Relaxed crystal structures

NbHS2 (P63/mmc), relaxed in r2SCAN+rVV10:
{"group": "P6_3/mmc", "cell": {"a": 3.331, "c": 12.689}, "sites": [["Nb", "2b", 0, 0, 0.25], ["H", "2c", "1/3", "2/3", 0.25], ["S", "4f", "1/3", "2/3", 0.6213]]}

VHTe2 (P63/mmc), relaxed in r2SCAN+rVV10:
{"group": "P6_3/mmc", "cell": {"a": 3.446, "c": 14.888}, "sites": [["V", "2b", 0, 0, 0.25], ["H", "2c", "1/3", "2/3", 0.25], ["Te", "4f", "1/3", "2/3", 0.6256]]}

Ba2BiH (R-3m), relaxed in r2SCAN:
{"group": "R-3m", "cell": {"a": 5.133, "c": 18.499}, "sites": [["Bi", "3a", 0, 0, 0], ["H", "3b", 0, 0, 0.5], ["Ba", "6c", 0, 0, 0.2371]]}

Ba2BiH (P4/nmm), relaxed in r2SCAN:
{"group": "P4/nmm", "origin": 2, "cell": {"a": 5.202, "c": 9.862}, "sites": [["Ba", "2a", 0.75, 0.25, 0], ["Ba", "2c", 0.25, 0.25, 0.3556], ["Bi", "2c", 0.25, 0.25, 0.7261], ["H", "2c", 0.25, 0.25, 0.0849]]}

Ba2BiH (P4/nmm), relaxed in r2SCAN+rVV10:
{"group": "P4/nmm", "origin": 2, "cell": {"a": 5.163, "c": 9.807}, "sites": [["Ba", "2a", 0.75, 0.25, 0], ["Ba", "2c", 0.25, 0.25, 0.3559], ["Bi", "2c", 0.25, 0.25, 0.7262], ["H", "2c", 0.25, 0.25, 0.0843]]}

Ba2SbH (P4/nmm), relaxed in r2SCAN+rVV10:
{"group": "P4/nmm", "origin": 2, "cell": {"a": 5.113, "c": 9.69}, "sites": [["Ba", "2a", 0.75, 0.25, 0], ["Ba", "2c", 0.25, 0.25, 0.3577], ["Sb", "2c", 0.25, 0.25, 0.7276], ["H", "2c", 0.25, 0.25, 0.0855]]}

Ca2BiH (P4/nmm), relaxed in r2SCAN+rVV10:
{"group": "P4/nmm", "origin": 2, "cell": {"a": 4.632, "c": 8.727}, "sites": [["Ca", "2a", 0.75, 0.25, 0], ["Ca", "2c", 0.25, 0.25, 0.3482], ["Bi", "2c", 0.25, 0.25, 0.7203], ["H", "2c", 0.25, 0.25, 0.0847]]}

Ba2BiH (I4/mmm), relaxed in r2SCAN+rVV10:
{"group": "I4/mmm", "cell": {"a": 5.107, "c": 20.634}, "sites": [["Ba", "4c", 0, 0.5, 0], ["Ba", "4e", 0, 0, 0.3011], ["Bi", "4e", 0, 0, 0.1182], ["H", "4d", 0, 0.5, 0.25]]}

Ba2BiH (Pnma), relaxed in r2SCAN+rVV10:
{"group": "Pnma", "cell": {"a": 8.283, "b": 5.282, "c": 11.531}, "sites": [["Ba", "4c", 0.5771, 0.25, 0.682], ["Ba", "4c", 0.6325, 0.25, 0.0581], ["Bi", "4c", 0.207, 0.25, 0.134], ["H", "4c", 0.9113, 0.25, 0.6223]]}
